Relaxed structures: I4/mmm In(101) on P21/m Pt6Si5(001)

13 cells of In(101) on 6 of Pt6Si5(001), with [17-1] along [1-30]; the film is strained by +3.0% and +2.1% in the plane and −4.3% along its normal. The learned potential PET-MAD placed the film on the substrate, for up to three pairs of terminations. DFT then relaxed up to 6 Å on each side of the interface, with the rest of the substrate held and the rest of the film rigid, and the same atoms of each slab alone.

The interface (In65Pt72Si60), relaxed in r2SCAN+rVV10:
197
Lattice="10.5543 6.1741 0 -10.5543 6.1741 0 0 0 40.32" pbc="T T F"
Pt -4.394 4.612 7.153
Pt -0.876 4.612 7.153
Pt 2.643 4.612 7.153
Pt 6.161 4.612 7.153
Pt -0.876 10.786 7.153
Pt 2.643 10.786 7.153
Si -0.875 0.788 7.275
Pt -2.635 2.346 7.317
Pt 0.883 2.346 7.317
Si -7.911 6.962 7.275
Si -4.393 6.962 7.275
Si -0.875 6.962 7.275
Si 2.643 6.962 7.275
Si 6.162 6.962 7.275
Pt -6.153 8.52 7.317
Pt -2.635 8.52 7.317
Pt 0.883 8.52 7.317
Pt 4.401 8.52 7.317
Si -6.154 4.36 8.691
Si -2.636 4.36 8.691
Si 0.882 4.36 8.691
Si 4.401 4.36 8.691
Si -2.636 10.534 8.691
Si 0.882 10.534 8.691
Si -2.639 1.571 9.525
Si 0.88 1.571 9.525
Si -6.157 7.745 9.525
Si -2.639 7.745 9.525
Si 0.879 7.745 9.525
Si 4.398 7.745 9.525
Pt -7.918 5.979 9.616
Pt -4.4 5.979 9.616
Pt -0.882 5.979 9.616
Pt 2.637 5.979 9.616
Pt 6.155 5.979 9.616
Pt 9.673 5.979 9.616
Pt -6.157 4.264 11.125
Pt -2.639 4.264 11.125
Pt 0.879 4.264 11.125
Pt 4.397 4.264 11.125
Pt -2.639 10.438 11.125
Pt 0.879 10.438 11.125
Pt -0.881 1.985 11.198
Pt 2.637 1.985 11.198
Pt -4.399 8.159 11.198
Pt -0.881 8.159 11.198
Pt 2.637 8.159 11.198
Pt 6.155 8.159 11.198
Si -7.916 5.726 12.047
Si -4.398 5.726 12.047
Si -0.879 5.726 12.047
Si 2.639 5.726 12.047
Si 6.157 5.726 12.047
Si 9.675 5.726 12.047
Si -2.639 2.625 12.905
Si 0.88 2.625 12.905
Si 4.398 2.625 12.905
Si -2.639 8.799 12.905
Si 0.879 8.799 12.905
Si 4.398 8.799 12.905
Pt -0.88 1.218 13.919
Pt -6.157 4.956 13.87
Pt -2.639 4.956 13.87
Pt 0.879 4.956 13.87
Pt 4.398 4.956 13.87
Pt 7.916 4.956 13.87
Pt -7.916 7.393 13.919
Pt -4.398 7.393 13.919
Pt -0.879 7.393 13.919
Pt 2.639 7.393 13.919
Pt 6.157 7.393 13.919
Pt 0.88 11.13 13.87
Si -4.398 3.55 14.883
Si -0.88 3.55 14.883
Si 2.639 3.55 14.883
Si -4.398 9.724 14.883
Si -0.879 9.724 14.883
Si 2.639 9.724 14.883
Si -9.675 6.623 15.742
Si -6.157 6.623 15.742
Si -2.639 6.623 15.742
Si 0.879 6.623 15.742
Si 4.398 6.623 15.742
Si 7.916 6.623 15.742
Pt -6.15 4.208 16.582
Pt -2.638 4.208 16.587
Pt 0.881 4.214 16.589
Pt 4.387 4.21 16.581
Pt -2.642 10.382 16.576
Pt 0.876 10.387 16.58
Pt -0.88 1.909 16.667
Pt 2.633 1.906 16.658
Pt -4.392 8.074 16.654
Pt -0.879 8.073 16.665
Pt 2.631 8.076 16.656
Pt 6.161 8.079 16.659
Si -0.879 4.426 18.223
Si -4.392 4.472 18.211
Si 2.636 4.476 18.215
Si 6.154 4.473 18.192
Pt -9.679 6.412 18.208
Pt -6.163 6.414 18.193
Pt -2.628 6.383 18.229
Pt 0.871 6.387 18.235
Pt 4.402 6.41 18.201
Pt 7.916 6.401 18.208
Si -0.885 10.62 18.194
Si 2.637 10.656 18.192
Si -0.882 1.762 19.097
Si 2.644 1.786 19.075
Si -4.4 7.942 19.055
Si -0.884 7.923 19.095
Si 2.635 7.952 19.058
Si 6.15 7.95 19.078
Si -6.137 5.234 20.285
Si 4.387 5.233 20.304
Si 7.918 5.229 20.314
Si 0.855 11.411 20.302
Si -2.601 5.232 20.378
Si 0.843 5.234 20.38
Pt -4.395 3.706 20.522
Pt 2.636 3.714 20.525
Pt 6.146 3.7 20.491
Pt -0.884 9.867 20.507
Pt 2.639 9.892 20.498
Pt -0.877 3.68 20.555
Pt 0.903 1.361 20.797
Pt -6.135 7.533 20.779
Pt 4.359 7.54 20.778
Pt 7.896 7.529 20.789
Pt -2.684 7.551 20.79
Pt 0.914 7.554 20.798
In -7.858 6.114 22.518
In -4.37 6.187 22.572
In 2.607 6.187 22.576
In 6.081 6.152 22.587
In 9.672 6.432 22.613
In -0.885 6.989 22.807
In 4.207 9.338 22.801
In -2.605 9.526 22.797
In 0.899 9.532 22.768
In 4.645 3.115 22.853
In -3.299 2.884 22.963
In 1.58 2.852 22.986
In -0.852 4.247 23.406
In 6.447 4.325 25.265
In 4.048 6.495 25.305
In -0.867 11.41 25.329
In 0.999 5.613 25.389
In -5.008 7.049 25.361
In -8.181 6.065 25.454
In 7.138 7.492 25.522
In -1.902 7.974 25.53
In -0.181 2.223 25.573
In 3.226 3.181 25.558
In -5.955 3.707 25.594
In -2.841 4.727 25.576
In 1.28 8.892 25.574
In 0.179 0.445 28.081
In -2.257 2.82 28.081
In 0.991 3.77 28.081
In 4.238 4.72 28.081
In -4.692 5.195 28.081
In 7.486 5.67 28.081
In -1.445 6.144 28.081
In 1.803 7.094 28.081
In -7.128 7.569 28.081
In 5.05 8.044 28.081
In -3.881 8.519 28.081
In -0.633 9.469 28.081
In 2.614 10.419 28.081
In 1.527 1.898 30.606
In 4.774 2.848 30.606
In -4.156 3.323 30.606
In -0.909 4.273 30.606
In 2.339 5.223 30.606
In -6.592 5.698 30.606
In 5.586 6.173 30.606
In -3.344 6.647 30.606
In 8.834 7.122 30.606
In -0.097 7.597 30.606
In 3.151 8.547 30.606
In -2.532 9.972 30.606
In 0.715 10.922 30.606
In -0.37 2.388 33.241
In 2.877 3.338 33.241
In -6.054 3.812 33.241
In 6.125 4.287 33.241
In -2.806 4.762 33.241
In 0.442 5.712 33.241
In -8.489 6.187 33.241
In 3.689 6.662 33.241
In -5.242 7.137 33.241
In 6.936 7.612 33.241
In -1.994 8.087 33.241
In 1.253 9.037 33.241
In -1.182 11.411 33.241

The strained slab of I4/mmm In(101) alone (In65), relaxed in r2SCAN+rVV10:
65
Lattice="10.5543 6.1741 0 -10.5543 6.1741 0 0 0 24" pbc="T T F"
In 1.675 1.85 6.844
In -4.008 3.275 6.844
In -0.76 4.225 6.844
In 2.487 5.175 6.844
In -6.444 5.649 6.844
In 5.735 6.125 6.844
In -3.196 6.599 6.844
In 8.982 7.074 6.844
In 0.051 7.549 6.844
In 3.299 8.499 6.844
In -5.632 8.974 6.844
In -2.384 9.924 6.844
In 0.863 10.874 6.844
In -0.234 2.337 9.478
In 3.014 3.287 9.478
In -5.917 3.762 9.478
In 6.261 4.237 9.478
In -2.669 4.711 9.478
In 0.578 5.661 9.478
In -8.352 6.136 9.478
In 3.826 6.611 9.478
In -5.105 7.086 9.478
In 7.073 7.561 9.478
In -1.857 8.036 9.478
In 1.39 8.986 9.478
In -1.045 11.361 9.478
In 0.298 0.458 11.995
In -2.137 2.833 11.995
In 1.11 3.783 11.995
In 4.358 4.733 11.995
In -4.573 5.208 11.995
In 7.605 5.683 11.995
In -1.325 6.158 11.995
In 1.922 7.107 11.995
In -7.009 7.582 11.995
In 5.17 8.057 11.995
In -3.761 8.532 11.995
In -0.514 9.482 11.995
In 2.734 10.432 11.995
In -1.601 0.961 14.521
In 1.647 1.911 14.521
In -4.037 3.336 14.521
In -0.789 4.286 14.521
In 2.458 5.236 14.521
In -6.472 5.711 14.521
In 5.706 6.186 14.521
In -3.225 6.66 14.521
In 0.023 7.61 14.521
In 3.27 8.56 14.521
In -5.66 9.035 14.521
In -2.413 9.985 14.521
In 0.835 10.935 14.521
In -0.251 2.401 17.156
In 2.997 3.351 17.156
In -5.934 3.826 17.156
In 6.244 4.301 17.156
In -2.686 4.776 17.156
In 0.561 5.725 17.156
In -8.37 6.2 17.156
In 3.809 6.675 17.156
In -5.122 7.15 17.156
In 7.056 7.625 17.156
In -1.875 8.1 17.156
In 1.373 9.05 17.156
In -1.063 11.425 17.156

The interface (In65Pt72Si60), relaxed in r2SCAN+rVV10:
197
Lattice="10.5543 6.1741 0 -10.5543 6.1741 0 0 0 40.32" pbc="T T F"
Si -2.634 3.258 6.911
Si 0.884 3.258 6.911
Si 4.402 3.258 6.911
Si -2.634 9.432 6.911
Si 0.884 9.432 6.911
Si 4.402 9.432 6.911
Si 0.883 0.713 7.481
Pt -7.911 4.916 7.495
Pt -4.393 4.916 7.495
Pt -0.875 4.916 7.495
Pt 2.643 4.916 7.495
Pt 6.161 4.916 7.495
Si -6.153 6.887 7.481
Si -2.635 6.887 7.481
Si 0.883 6.887 7.481
Si 4.402 6.887 7.481
Si 7.92 6.887 7.481
Pt -0.875 11.09 7.495
Pt -0.882 0.927 9.204
Pt -7.918 7.101 9.204
Pt -4.4 7.101 9.204
Pt -0.882 7.101 9.204
Pt 2.637 7.101 9.204
Pt 6.155 7.101 9.204
Pt -2.637 3.326 9.281
Pt 0.881 3.326 9.281
Pt 4.4 3.326 9.281
Pt -2.637 9.5 9.281
Pt 0.882 9.5 9.281
Pt 4.4 9.5 9.281
Si -7.913 4.798 10.044
Si -4.395 4.798 10.044
Si -0.877 4.798 10.044
Si 2.641 4.798 10.044
Si 6.16 4.798 10.044
Si -0.877 10.972 10.044
Si -2.637 1.645 10.942
Si 0.881 1.645 10.942
Si -6.155 7.819 10.942
Si -2.637 7.819 10.942
Si 0.881 7.819 10.942
Si 4.399 7.819 10.942
Pt -6.157 4.007 11.931
Pt -2.639 4.007 11.931
Pt 0.879 4.007 11.931
Pt 4.398 4.007 11.931
Pt -2.639 10.181 11.931
Pt 0.879 10.181 11.931
Pt -7.916 6.444 11.98
Pt -4.398 6.444 11.98
Pt -0.88 6.444 11.98
Pt 2.639 6.444 11.98
Pt 6.157 6.444 11.98
Pt 9.675 6.444 11.98
Si -4.398 2.601 12.945
Si -0.879 2.601 12.945
Si 2.639 2.601 12.945
Si -4.398 8.775 12.945
Si -0.879 8.775 12.945
Si 2.639 8.775 12.945
Si -9.675 5.674 13.803
Si -6.157 5.674 13.803
Si -2.639 5.674 13.803
Si 0.879 5.674 13.803
Si 4.398 5.674 13.803
Si 7.916 5.674 13.803
Pt -2.639 3.282 14.632
Pt 0.879 3.282 14.632
Pt 4.398 3.282 14.632
Pt -2.639 9.457 14.632
Pt 0.88 9.457 14.632
Pt 4.398 9.457 14.632
Pt -0.88 0.954 14.707
Pt -7.916 7.128 14.707
Pt -4.398 7.128 14.707
Pt -0.879 7.128 14.707
Pt 2.639 7.128 14.707
Pt 6.157 7.128 14.707
Si -4.399 3.567 16.28
Si -0.884 3.576 16.278
Si 2.64 3.587 16.257
Pt -6.152 5.426 16.294
Pt -2.642 5.434 16.297
Pt 0.878 5.432 16.285
Pt 4.4 5.444 16.286
Pt 7.923 5.444 16.299
Si -0.877 9.75 16.267
Si 2.638 9.75 16.276
Si -4.395 9.761 16.264
Pt 0.876 11.612 16.287
Si -0.895 0.868 17.092
Si -7.913 7.029 17.079
Si -4.399 7.03 17.091
Si -0.883 7.031 17.08
Si 2.629 7.03 17.088
Si 6.166 7.027 17.093
Pt -4.394 2.749 18.531
Pt -0.914 2.765 18.528
Pt 2.638 2.767 18.477
Pt -4.389 8.943 18.488
Pt -0.863 8.932 18.504
Pt 2.623 8.927 18.525
Si -6.158 4.29 18.627
Si -2.655 4.319 18.614
Si 0.863 4.29 18.597
Si 4.402 4.304 18.597
Si -2.628 10.478 18.617
Si 0.878 10.49 18.577
Pt -9.68 6.648 18.762
Pt -6.159 6.618 18.778
Pt -2.643 6.646 18.785
Pt 0.854 6.622 18.783
Pt 4.395 6.635 18.789
Pt 7.918 6.634 18.831
Pt -4.386 4.924 20.419
Pt 2.624 4.944 20.387
Pt -7.939 4.957 20.39
Pt -0.886 4.974 20.409
Pt 6.144 4.97 20.409
Pt -0.845 11.108 20.384
Si 2.625 7.245 20.541
Si -4.388 7.245 20.643
Si -7.923 7.279 20.61
Si 6.148 7.275 20.632
Si -0.89 1.08 20.658
Si -0.763 7.291 20.654
Pt 0.872 2.615 20.848
Pt 4.406 2.608 20.794
Pt -2.594 8.755 20.832
Pt 4.374 8.798 21.003
Pt -2.64 2.603 21.097
Pt 0.97 8.84 21.091
In 7.813 4.726 22.546
In 0.874 4.911 22.506
In 4.394 4.865 22.5
In -2.545 4.998 22.545
In -6.221 5.147 22.516
In 0.895 11.357 22.527
In 2.846 8.065 23.22
In 5.995 8.825 23.243
In -1.944 1.192 23.443
In 1.138 1.836 23.436
In -3.239 7.763 23.353
In -6.269 7.994 23.388
In -0.361 8.715 23.418
In 3.687 5.826 25.256
In 6.298 3.8 25.448
In 0.553 5.376 25.421
In -6.128 3.809 25.625
In -2.728 4.597 25.555
In -1.212 11.049 25.604
In -8.683 5.745 25.661
In 2.806 2.899 25.808
In 6.474 7.049 25.764
In -0.593 2.309 25.872
In -5.144 6.764 25.875
In -1.725 7.663 25.915
In 1.478 8.592 25.867
In 0.052 0.157 28.338
In -2.383 2.532 28.338
In 0.864 3.482 28.338
In 4.112 4.432 28.338
In -4.819 4.907 28.338
In 7.359 5.382 28.338
In -1.572 5.857 28.338
In 1.676 6.806 28.338
In -7.255 7.281 28.338
In 4.923 7.756 28.338
In -4.007 8.231 28.338
In -0.76 9.181 28.338
In 2.488 10.131 28.338
In 1.4 1.61 30.864
In -4.283 3.035 30.864
In -1.035 3.985 30.864
In 2.212 4.935 30.864
In -6.718 5.41 30.864
In 5.46 5.885 30.864
In -3.471 6.36 30.864
In 8.707 6.835 30.864
In -0.223 7.309 30.864
In 3.024 8.259 30.864
In -5.907 8.734 30.864
In -2.659 9.684 30.864
In 0.589 10.634 30.864
In -0.497 2.1 33.499
In 2.75 3.05 33.499
In 5.998 3.999 33.499
In -2.933 4.474 33.499
In 0.315 5.424 33.499
In -8.616 5.899 33.499
In 3.562 6.374 33.499
In -5.368 6.849 33.499
In 6.81 7.324 33.499
In -2.121 7.799 33.499
In 1.127 8.749 33.499
In 4.374 9.699 33.499
In -1.309 11.123 33.499

The interface (In65Pt72Si60), relaxed in r2SCAN+rVV10:
197
Lattice="10.5543 6.1741 0 -10.5543 6.1741 0 0 0 40.32" pbc="T T F"
Pt -4.389 2.641 6.99
Pt -0.871 2.641 6.99
Pt 2.647 2.641 6.99
Si -6.147 4.181 6.98
Si -2.629 4.181 6.98
Si 0.889 4.181 6.98
Si 4.407 4.181 6.98
Pt -4.389 8.815 6.99
Pt -0.871 8.815 6.99
Pt 2.647 8.815 6.99
Si -2.629 10.355 6.98
Si 0.889 10.355 6.98
Pt -9.669 6.499 7.417
Pt -6.151 6.499 7.417
Pt -2.633 6.499 7.417
Pt 0.885 6.499 7.417
Pt 4.404 6.499 7.417
Pt 7.922 6.499 7.417
Pt -7.915 4.784 8.94
Pt -4.397 4.784 8.94
Pt -0.879 4.784 8.94
Pt 2.639 4.784 8.94
Pt 6.157 4.784 8.94
Pt -0.879 10.958 8.94
Si -0.873 0.949 8.988
Si -7.91 7.123 8.988
Si -4.391 7.123 8.988
Si -0.873 7.123 8.988
Si 2.645 7.123 8.988
Si 6.163 7.123 8.988
Pt -2.634 2.506 9.287
Pt 0.884 2.506 9.287
Pt -6.152 8.681 9.287
Pt -2.634 8.681 9.287
Pt 0.884 8.681 9.287
Pt 4.402 8.681 9.287
Si -6.156 4.447 10.643
Si -2.638 4.447 10.643
Si 0.881 4.447 10.643
Si 4.399 4.447 10.643
Si -2.638 10.621 10.643
Si 0.881 10.621 10.643
Pt -7.917 5.998 11.448
Pt -4.399 5.998 11.448
Pt -0.881 5.998 11.448
Pt 2.637 5.998 11.448
Pt 6.156 5.998 11.448
Pt 9.674 5.998 11.448
Si -2.639 1.69 11.485
Si 0.879 1.69 11.485
Si -6.157 7.864 11.485
Si -2.639 7.864 11.485
Si 0.88 7.864 11.485
Si 4.398 7.864 11.485
Pt -6.157 4.272 13.041
Pt -2.639 4.272 13.041
Pt 0.88 4.272 13.041
Pt 4.398 4.272 13.041
Pt -2.639 10.446 13.041
Pt 0.88 10.446 13.041
Pt -0.879 1.943 13.116
Pt 2.639 1.943 13.116
Pt -4.398 8.117 13.116
Pt -0.879 8.117 13.116
Pt 2.639 8.117 13.116
Pt 6.157 8.117 13.116
Si -7.916 5.726 13.945
Si -4.398 5.726 13.945
Si -0.879 5.726 13.945
Si 2.639 5.726 13.945
Si 6.157 5.726 13.945
Si 9.675 5.726 13.945
Si -2.639 2.625 14.804
Si 0.88 2.625 14.804
Si 4.398 2.625 14.804
Si -2.639 8.799 14.804
Si 0.879 8.799 14.804
Si 4.398 8.799 14.804
Pt 0.908 11.135 15.742
Pt -0.872 1.223 15.809
Pt -6.214 4.944 15.788
Pt 0.854 4.945 15.771
Pt -2.611 4.963 15.784
Pt 4.436 4.96 15.815
Pt 7.897 4.968 15.763
Pt -7.913 7.388 15.806
Pt -4.406 7.383 15.77
Pt -0.887 7.374 15.784
Pt 2.639 7.377 15.802
Pt 6.17 7.407 15.788
Si -4.385 3.539 16.732
Si 2.65 3.505 16.741
Si -0.879 9.674 16.695
Si -0.902 3.592 16.834
Si 6.169 3.622 16.828
Si 2.649 9.746 16.873
Si 0.906 6.585 17.634
Si -6.206 6.542 17.687
Si -9.772 6.599 17.704
Si -2.667 6.579 17.698
Si 7.922 6.589 17.726
Si 4.415 6.569 17.759
Pt -4.46 8.019 18.387
Pt 0.698 10.443 18.39
Pt -2.424 10.467 18.422
Pt 2.578 1.779 18.514
Pt -0.962 1.898 18.537
Pt -5.878 4.249 18.537
Pt 1.033 4.228 18.468
Pt -2.872 4.303 18.544
Pt 6.165 7.931 18.511
Pt -0.892 7.983 18.465
Pt 2.678 8.026 18.5
Pt 4.217 4.297 18.564
Si 6.173 3.789 19.837
Si 2.663 10.304 19.84
Si -0.871 4.173 19.916
Pt 0.76 6.432 20.188
Si 2.565 4.002 20.26
Si -0.792 10.39 20.279
Si -4.332 4.848 20.379
Pt -9.394 6.061 20.442
Pt -6.399 6.266 20.399
Pt -2.196 6.334 20.447
Si -1.106 0.707 20.633
Si 5.89 6.853 20.564
Pt 3.558 6.211 20.721
Si -4.275 7.503 20.759
Pt 7.633 5.236 21.046
Si -0.675 8.122 21.01
Si 2.257 8.22 20.973
Si 2.51 1.743 21.07
In -4.088 2.93 22.207
In -0.971 2.909 22.32
In 5.028 4.658 22.518
In -6.764 4.686 22.713
In 1.226 5.444 22.718
In -2.712 9.173 22.838
In -5.815 7.859 22.948
In -2.278 5.551 23.075
In 0.688 11.811 23.093
In 3.998 7.611 23.161
In 8.089 6.511 23.38
In 0.666 8.679 23.392
In 1.728 2.544 23.584
In 5.55 5.833 25.477
In -6.883 6.394 25.514
In -2.896 2.341 25.588
In -0.404 4.288 25.601
In -3.904 5.466 25.59
In 1.96 6.658 25.572
In -1.279 7.525 25.586
In -4.316 8.763 25.643
In 4.568 9.154 25.731
In -1.769 10.833 25.735
In 0.257 1.016 25.757
In 3.244 3.675 25.777
In 1.55 10.178 25.795
In 0.894 2.898 28.276
In -2.353 3.848 28.276
In 6.577 4.323 28.276
In -5.601 4.798 28.276
In 3.33 5.273 28.276
In -8.848 5.748 28.276
In 0.082 6.223 28.276
In 9.013 6.698 28.276
In -3.165 7.173 28.276
In 5.765 7.647 28.276
In -6.413 8.122 28.276
In 2.518 8.597 28.276
In -0.73 9.547 28.276
In 2.242 1.445 30.801
In -1.005 2.395 30.801
In -4.253 3.345 30.801
In 4.678 3.82 30.801
In 1.43 4.77 30.801
In -1.817 5.72 30.801
In 7.113 6.195 30.801
In -5.065 6.67 30.801
In 3.866 7.144 30.801
In 0.619 8.094 30.801
In -2.629 9.044 30.801
In 3.054 10.469 30.801
In -0.193 11.419 30.801
In 0.345 0.956 33.437
In -2.903 1.906 33.437
In 2.78 3.33 33.437
In -0.467 4.28 33.437
In -3.714 5.23 33.437
In 5.216 5.705 33.437
In -6.962 6.18 33.437
In 1.969 6.655 33.437
In -1.279 7.605 33.437
In -4.526 8.555 33.437
In 4.404 9.03 33.437
In 1.157 9.979 33.437
In -2.091 10.929 33.437
